Relaxed structures from a DFT study of SiOC(CF3)(CHC(CF3)(O)) adsorbed on Ir(211)

They can include metastable forms and reference structures, such as a clean host or a free molecule. Learned potentials proposed many of the starting structures, and made any amorphous part.

A slab (C5F6HIr120O2Si), relaxed in rev-vdW-DF2 with the first 60 atoms held:
135
Lattice="13.643 0 0 -2.7286 13.3674 0 0 0 25" pbc="T T F"
Ir 6.822 0 6
Ir -0.273 1.337 6
Ir 6.276 2.674 6
Ir -0.819 4.01 6
Ir 5.73 5.347 6
Ir -1.364 6.684 6
Ir 5.184 8.02 6
Ir -1.91 9.357 6
Ir 4.639 10.694 6
Ir -2.456 12.031 6
Ir 2.183 0.446 6.788
Ir 8.732 1.782 6.788
Ir 1.637 3.119 6.788
Ir 8.186 4.456 6.788
Ir 1.091 5.792 6.788
Ir 7.64 7.129 6.788
Ir 0.546 8.466 6.788
Ir 7.094 9.803 6.788
Ir 0 11.139 6.788
Ir 6.549 12.476 6.788
Ir 11.187 0.891 7.575
Ir 4.093 2.228 7.575
Ir 10.642 3.565 7.575
Ir 3.547 4.901 7.575
Ir 10.096 6.238 7.575
Ir 3.002 7.575 7.575
Ir 9.55 8.912 7.575
Ir 2.456 10.248 7.575
Ir 9.004 11.585 7.575
Ir 1.91 12.922 7.575
Ir 0 0 8.363
Ir 6.549 1.337 8.363
Ir -0.546 2.674 8.363
Ir 6.003 4.01 8.363
Ir -1.091 5.347 8.363
Ir 5.457 6.684 8.363
Ir -1.637 8.02 8.363
Ir 4.912 9.357 8.363
Ir -2.183 10.694 8.363
Ir 4.366 12.031 8.363
Ir 9.004 0.446 9.151
Ir 1.91 1.782 9.151
Ir 8.459 3.119 9.151
Ir 1.364 4.456 9.151
Ir 7.913 5.792 9.151
Ir 0.819 7.129 9.151
Ir 7.367 8.466 9.151
Ir 0.273 9.803 9.151
Ir 6.822 11.139 9.151
Ir -0.273 12.476 9.151
Ir 4.366 0.891 9.938
Ir 10.914 2.228 9.938
Ir 3.82 3.565 9.938
Ir 10.369 4.901 9.938
Ir 3.274 6.238 9.938
Ir 9.823 7.575 9.938
Ir 2.729 8.912 9.938
Ir 9.277 10.248 9.938
Ir 2.183 11.585 9.938
Ir 8.732 12.922 9.938
Ir 13.344 1.332 10.716
Ir 6.25 2.67 10.712
Ir 12.802 4.003 10.718
Ir 5.706 5.342 10.716
Ir 12.254 6.674 10.713
Ir 5.156 8.017 10.721
Ir 11.711 9.341 10.696
Ir 4.607 10.689 10.727
Ir 11.166 12.025 10.72
Ir 4.072 13.358 10.721
Ir 1.057 5.786 11.448
Ir 2.143 0.427 11.484
Ir 8.692 1.768 11.461
Ir 1.607 3.105 11.454
Ir 8.148 4.446 11.457
Ir 7.604 7.125 11.453
Ir 0.509 8.466 11.452
Ir 7.058 9.798 11.464
Ir -0.037 11.149 11.495
Ir 6.518 12.468 11.461
Ir 3.551 4.899 12.249
Ir 11.195 0.886 12.275
Ir 4.108 2.207 12.275
Ir 10.649 3.561 12.265
Ir 10.099 6.235 12.26
Ir 3 7.589 12.263
Ir 9.555 8.91 12.259
Ir 2.454 10.272 12.299
Ir 8.996 11.586 12.256
Ir 1.901 12.921 12.27
Ir 6.549 1.341 13.118
Ir -0.54 2.678 13.14
Ir 6.008 4.008 13.135
Ir 12.542 5.34 13.136
Ir 5.442 6.673 13.136
Ir 11.993 8.011 13.133
Ir 4.905 9.363 13.141
Ir -2.159 10.671 13.118
Ir 4.353 12.028 13.146
Ir 0.004 0.028 13.186
Ir 8.977 0.437 13.788
Ir 1.922 1.826 13.776
Ir 8.448 3.11 13.78
Ir 1.338 4.467 13.773
Ir 7.889 5.792 13.778
Ir 0.788 7.111 13.778
Ir 7.318 8.433 13.778
Ir 0.253 9.725 13.77
Ir 6.795 11.14 13.797
Ir -0.287 12.583 13.942
Ir 10.814 2.206 14.509
Ir 3.74 3.603 14.491
Ir 10.261 4.878 14.502
Ir 3.176 6.218 14.496
Ir 9.715 7.545 14.501
Ir 2.633 8.857 14.512
Ir 9.16 10.188 14.517
Ir 8.643 12.904 14.548
Ir 4.404 0.966 14.563
Ir 2.027 11.518 14.605
Si 10.802 11.808 15.114
C -0.528 12.455 16.067
O -1.667 11.608 16.304
O 4.933 0.392 16.406
C 0.774 11.755 16.407
C 2.052 12.428 16.573
F 0.576 0.722 16.771
F 2.62 1.398 16.93
H 0.65 10.796 16.918
C 1.849 0.298 17.002
F 4.334 12.148 17.184
C 3.073 11.864 17.562
F 2.963 10.517 17.689
F -0.823 13.23 18.285
F 2.877 12.404 18.789

A slab (C5F6HIr120O2Si), relaxed in rev-vdW-DF2 with the first 60 atoms held:
135
Lattice="13.643 0 0 -2.7286 13.3674 0 0 0 25" pbc="T T F"
Ir 6.822 0 6
Ir -0.273 1.337 6
Ir 6.276 2.674 6
Ir -0.819 4.01 6
Ir 5.73 5.347 6
Ir -1.364 6.684 6
Ir 5.184 8.02 6
Ir -1.91 9.357 6
Ir 4.639 10.694 6
Ir -2.456 12.031 6
Ir 2.183 0.446 6.788
Ir 8.732 1.782 6.788
Ir 1.637 3.119 6.788
Ir 8.186 4.456 6.788
Ir 1.091 5.792 6.788
Ir 7.64 7.129 6.788
Ir 0.546 8.466 6.788
Ir 7.094 9.803 6.788
Ir 0 11.139 6.788
Ir 6.549 12.476 6.788
Ir 11.187 0.891 7.575
Ir 4.093 2.228 7.575
Ir 10.642 3.565 7.575
Ir 3.547 4.901 7.575
Ir 10.096 6.238 7.575
Ir 3.002 7.575 7.575
Ir 9.55 8.912 7.575
Ir 2.456 10.248 7.575
Ir 9.004 11.585 7.575
Ir 1.91 12.922 7.575
Ir 0 0 8.363
Ir 6.549 1.337 8.363
Ir -0.546 2.674 8.363
Ir 6.003 4.01 8.363
Ir -1.091 5.347 8.363
Ir 5.457 6.684 8.363
Ir -1.637 8.02 8.363
Ir 4.912 9.357 8.363
Ir -2.183 10.694 8.363
Ir 4.366 12.031 8.363
Ir 9.004 0.446 9.151
Ir 1.91 1.782 9.151
Ir 8.459 3.119 9.151
Ir 1.364 4.456 9.151
Ir 7.913 5.792 9.151
Ir 0.819 7.129 9.151
Ir 7.367 8.466 9.151
Ir 0.273 9.803 9.151
Ir 6.822 11.139 9.151
Ir -0.273 12.476 9.151
Ir 4.366 0.891 9.938
Ir 10.914 2.228 9.938
Ir 3.82 3.565 9.938
Ir 10.369 4.901 9.938
Ir 3.274 6.238 9.938
Ir 9.823 7.575 9.938
Ir 2.729 8.912 9.938
Ir 9.277 10.248 9.938
Ir 2.183 11.585 9.938
Ir 8.732 12.922 9.938
Ir 13.344 1.332 10.716
Ir 6.25 2.67 10.712
Ir 12.802 4.003 10.718
Ir 5.706 5.342 10.716
Ir 12.254 6.674 10.713
Ir 5.156 8.017 10.721
Ir 11.711 9.342 10.696
Ir 4.607 10.689 10.727
Ir 11.166 12.025 10.72
Ir 4.072 13.358 10.721
Ir 1.057 5.786 11.448
Ir 2.143 0.427 11.484
Ir 8.693 1.768 11.461
Ir 1.607 3.105 11.454
Ir 8.149 4.446 11.457
Ir 7.604 7.125 11.453
Ir 0.509 8.466 11.452
Ir 7.058 9.798 11.464
Ir -0.037 11.149 11.495
Ir 6.518 12.468 11.461
Ir 3.551 4.899 12.249
Ir 11.195 0.886 12.275
Ir 4.108 2.207 12.275
Ir 10.649 3.561 12.265
Ir 10.099 6.235 12.26
Ir 3 7.589 12.263
Ir 9.555 8.91 12.259
Ir 2.454 10.272 12.299
Ir 8.997 11.586 12.256
Ir 1.902 12.921 12.27
Ir 6.549 1.341 13.118
Ir -0.54 2.678 13.14
Ir 6.009 4.008 13.135
Ir 12.542 5.34 13.137
Ir 5.442 6.673 13.136
Ir 11.993 8.011 13.133
Ir 4.905 9.363 13.141
Ir -2.159 10.671 13.118
Ir 4.353 12.028 13.146
Ir 0.004 0.028 13.186
Ir 8.977 0.437 13.788
Ir 1.922 1.826 13.776
Ir 8.448 3.11 13.78
Ir 1.338 4.467 13.773
Ir 7.889 5.792 13.778
Ir 0.788 7.112 13.778
Ir 7.318 8.433 13.778
Ir 0.253 9.725 13.77
Ir 6.795 11.14 13.796
Ir -0.287 12.583 13.942
Ir 10.814 2.206 14.509
Ir 3.74 3.603 14.491
Ir 10.261 4.878 14.502
Ir 3.176 6.218 14.496
Ir 9.715 7.545 14.5
Ir 2.633 8.857 14.512
Ir 9.16 10.188 14.517
Ir 8.643 12.904 14.548
Ir 4.403 0.966 14.563
Ir 2.027 11.518 14.605
Si 10.801 11.809 15.115
C -0.528 12.455 16.067
O -1.667 11.608 16.303
O 4.934 0.392 16.405
C 0.775 11.756 16.408
C 2.052 12.429 16.573
F 0.578 0.723 16.771
F 2.623 1.395 16.935
H 0.651 10.796 16.917
C 1.849 0.297 17.004
F 4.334 12.163 17.189
C 3.074 11.868 17.563
F 2.974 10.52 17.685
F -0.827 13.226 18.285
F 2.871 12.402 18.791

A slab (C5F6HIr120O2Si), relaxed in rev-vdW-DF2 with the first 60 atoms held:
135
Lattice="13.643 0 0 -2.7286 13.3674 0 0 0 25" pbc="T T F"
Ir 6.822 0 6
Ir -0.273 1.337 6
Ir 6.276 2.674 6
Ir -0.819 4.01 6
Ir 5.73 5.347 6
Ir -1.364 6.684 6
Ir 5.184 8.02 6
Ir -1.91 9.357 6
Ir 4.639 10.694 6
Ir -2.456 12.031 6
Ir 2.183 0.446 6.788
Ir 8.732 1.782 6.788
Ir 1.637 3.119 6.788
Ir 8.186 4.456 6.788
Ir 1.091 5.792 6.788
Ir 7.64 7.129 6.788
Ir 0.546 8.466 6.788
Ir 7.094 9.803 6.788
Ir 0 11.139 6.788
Ir 6.549 12.476 6.788
Ir 11.187 0.891 7.575
Ir 4.093 2.228 7.575
Ir 10.642 3.565 7.575
Ir 3.547 4.901 7.575
Ir 10.096 6.238 7.575
Ir 3.002 7.575 7.575
Ir 9.55 8.912 7.575
Ir 2.456 10.248 7.575
Ir 9.004 11.585 7.575
Ir 1.91 12.922 7.575
Ir 0 0 8.363
Ir 6.549 1.337 8.363
Ir -0.546 2.674 8.363
Ir 6.003 4.01 8.363
Ir -1.091 5.347 8.363
Ir 5.457 6.684 8.363
Ir -1.637 8.02 8.363
Ir 4.912 9.357 8.363
Ir -2.183 10.694 8.363
Ir 4.366 12.031 8.363
Ir 9.004 0.446 9.151
Ir 1.91 1.782 9.151
Ir 8.459 3.119 9.151
Ir 1.364 4.456 9.151
Ir 7.913 5.792 9.151
Ir 0.819 7.129 9.151
Ir 7.367 8.466 9.151
Ir 0.273 9.803 9.151
Ir 6.822 11.139 9.151
Ir -0.273 12.476 9.151
Ir 4.366 0.891 9.938
Ir 10.914 2.228 9.938
Ir 3.82 3.565 9.938
Ir 10.369 4.901 9.938
Ir 3.274 6.238 9.938
Ir 9.823 7.575 9.938
Ir 2.729 8.912 9.938
Ir 9.277 10.248 9.938
Ir 2.183 11.585 9.938
Ir 8.732 12.922 9.938
Ir 13.344 1.335 10.708
Ir 6.246 2.669 10.713
Ir 12.801 4.004 10.716
Ir 5.704 5.342 10.716
Ir 12.254 6.68 10.716
Ir 5.156 8.015 10.716
Ir 11.709 9.349 10.712
Ir 4.611 10.687 10.712
Ir 11.17 12.025 10.727
Ir 4.076 13.362 10.711
Ir 1.054 5.785 11.446
Ir 2.149 0.411 11.505
Ir 8.695 1.773 11.453
Ir 1.603 3.104 11.454
Ir 8.146 4.448 11.456
Ir 7.606 7.125 11.453
Ir 0.511 8.467 11.457
Ir 7.059 9.794 11.46
Ir -0.04 11.155 11.51
Ir 6.52 12.469 11.46
Ir 11.197 0.891 12.264
Ir 4.096 2.194 12.281
Ir 10.648 3.566 12.263
Ir 3.551 4.898 12.252
Ir 10.102 6.238 12.263
Ir 2.999 7.579 12.26
Ir 9.558 8.914 12.265
Ir 2.445 10.268 12.274
Ir 8.997 11.582 12.254
Ir 1.9 12.928 12.261
Ir 6.535 1.344 13.128
Ir 13.095 2.678 13.137
Ir 6.002 4.009 13.129
Ir 12.541 5.34 13.137
Ir 5.441 6.668 13.134
Ir 12.001 8.008 13.137
Ir 4.901 9.354 13.13
Ir 4.374 12.032 13.108
Ir 0.01 0.029 13.162
Ir -2.156 10.661 13.179
Ir 8.938 0.456 13.774
Ir 1.9 1.812 13.782
Ir 8.444 3.111 13.778
Ir 1.34 4.456 13.771
Ir 7.888 5.793 13.777
Ir 0.797 7.11 13.777
Ir 7.308 8.434 13.776
Ir 0.276 9.75 13.775
Ir 6.788 11.127 13.784
Ir -0.303 12.508 14.199
Ir 10.803 2.205 14.504
Ir 3.729 3.579 14.494
Ir 10.255 4.88 14.503
Ir 3.179 6.208 14.497
Ir 9.707 7.548 14.501
Ir 2.655 8.839 14.501
Ir 9.141 10.185 14.527
Ir 2.266 11.495 14.54
Ir 8.576 12.924 14.517
Ir 4.341 1.006 14.559
Si 10.666 11.925 15.079
O 2.294 13.048 16.11
C 0.151 11.77 16.246
C -0.906 12.741 16.293
H -0.187 10.746 16.442
C 1.605 11.921 16.455
O -2.177 12.192 16.513
F 1.002 1.584 16.7
C 1.876 0.65 17.145
F 3.098 1.221 17.215
F 3.55 11.187 17.621
F 1.772 9.913 17.713
C 2.21 11.197 17.656
F 1.52 0.332 18.409
F 1.824 11.806 18.806

A slab (C5F6HIr120O2Si), relaxed in rev-vdW-DF2 with the first 60 atoms held:
135
Lattice="13.643 0 0 -2.7286 13.3674 0 0 0 25" pbc="T T F"
Ir 6.822 0 6
Ir -0.273 1.337 6
Ir 6.276 2.674 6
Ir -0.819 4.01 6
Ir 5.73 5.347 6
Ir -1.364 6.684 6
Ir 5.184 8.02 6
Ir -1.91 9.357 6
Ir 4.639 10.694 6
Ir -2.456 12.031 6
Ir 2.183 0.446 6.788
Ir 8.732 1.782 6.788
Ir 1.637 3.119 6.788
Ir 8.186 4.456 6.788
Ir 1.091 5.792 6.788
Ir 7.64 7.129 6.788
Ir 0.546 8.466 6.788
Ir 7.094 9.803 6.788
Ir 0 11.139 6.788
Ir 6.549 12.476 6.788
Ir 11.187 0.891 7.575
Ir 4.093 2.228 7.575
Ir 10.642 3.565 7.575
Ir 3.547 4.901 7.575
Ir 10.096 6.238 7.575
Ir 3.002 7.575 7.575
Ir 9.55 8.912 7.575
Ir 2.456 10.248 7.575
Ir 9.004 11.585 7.575
Ir 1.91 12.922 7.575
Ir 0 0 8.363
Ir 6.549 1.337 8.363
Ir -0.546 2.674 8.363
Ir 6.003 4.01 8.363
Ir -1.091 5.347 8.363
Ir 5.457 6.684 8.363
Ir -1.637 8.02 8.363
Ir 4.912 9.357 8.363
Ir -2.183 10.694 8.363
Ir 4.366 12.031 8.363
Ir 9.004 0.446 9.151
Ir 1.91 1.782 9.151
Ir 8.459 3.119 9.151
Ir 1.364 4.456 9.151
Ir 7.913 5.792 9.151
Ir 0.819 7.129 9.151
Ir 7.367 8.466 9.151
Ir 0.273 9.803 9.151
Ir 6.822 11.139 9.151
Ir -0.273 12.476 9.151
Ir 4.366 0.891 9.938
Ir 10.914 2.228 9.938
Ir 3.82 3.565 9.938
Ir 10.369 4.901 9.938
Ir 3.274 6.238 9.938
Ir 9.823 7.575 9.938
Ir 2.729 8.912 9.938
Ir 9.277 10.248 9.938
Ir 2.183 11.585 9.938
Ir 8.732 12.922 9.938
Ir 13.344 1.332 10.719
Ir 6.249 2.667 10.71
Ir 12.799 4.007 10.717
Ir 5.709 5.348 10.721
Ir 12.258 6.679 10.718
Ir 5.162 8.027 10.7
Ir 11.709 9.348 10.727
Ir 4.614 10.688 10.719
Ir 11.163 12.026 10.721
Ir 4.068 13.364 10.716
Ir 8.694 1.78 11.448
Ir 0.519 8.458 11.45
Ir 6.52 12.462 11.447
Ir 2.147 0.442 11.457
Ir 1.603 3.114 11.461
Ir 8.139 4.463 11.483
Ir 1.059 5.786 11.461
Ir 7.608 7.117 11.505
Ir 7.063 9.785 11.474
Ir -0.04 11.13 11.46
Ir 11.19 0.878 12.247
Ir 4.097 2.233 12.269
Ir 10.643 3.573 12.255
Ir 3.545 4.899 12.255
Ir 10.088 6.243 12.263
Ir 3.006 7.577 12.265
Ir 9.552 8.903 12.277
Ir 2.455 10.252 12.265
Ir 9.016 11.559 12.281
Ir 1.913 12.924 12.264
Ir 6.544 1.33 13.139
Ir 13.096 2.672 13.136
Ir -1.088 5.354 13.139
Ir 5.457 6.716 13.126
Ir 11.982 8.025 13.139
Ir 4.899 9.359 13.123
Ir 11.437 10.688 13.145
Ir 4.354 12.031 13.135
Ir 10.906 13.359 13.14
Ir 6.019 3.986 13.176
Ir 8.974 0.437 13.771
Ir 1.873 1.772 13.783
Ir 8.457 3.074 13.771
Ir 1.343 4.444 13.791
Ir 0.759 7.139 13.777
Ir 0.25 9.794 13.779
Ir 6.779 11.17 13.764
Ir -0.297 12.477 13.779
Ir 7.95 5.725 13.931
Ir 7.329 8.517 13.875
Ir 4.258 0.867 14.505
Ir 10.838 2.177 14.488
Ir 3.727 3.531 14.543
Ir 10.374 4.81 14.499
Ir 3.145 6.239 14.52
Ir 2.612 8.895 14.507
Ir 2.07 11.565 14.504
Ir 8.637 12.941 14.495
Ir 9.749 7.508 14.553
Ir 9.206 10.273 14.555
Si 5.297 5.333 15.101
C 7.667 5.961 16.031
C 7.569 8.612 16.021
C 8.335 7.319 16.209
O 8.452 9.675 16.269
O 6.274 5.83 16.357
F 5.204 8.25 16.555
F 7.876 3.683 16.802
F 6.016 10.241 16.82
F 9.696 4.913 16.898
C 6.323 8.922 16.89
C 8.307 4.943 16.995
H 9.007 7.384 17.087
F 6.595 8.637 18.19
F 8.052 5.27 18.275
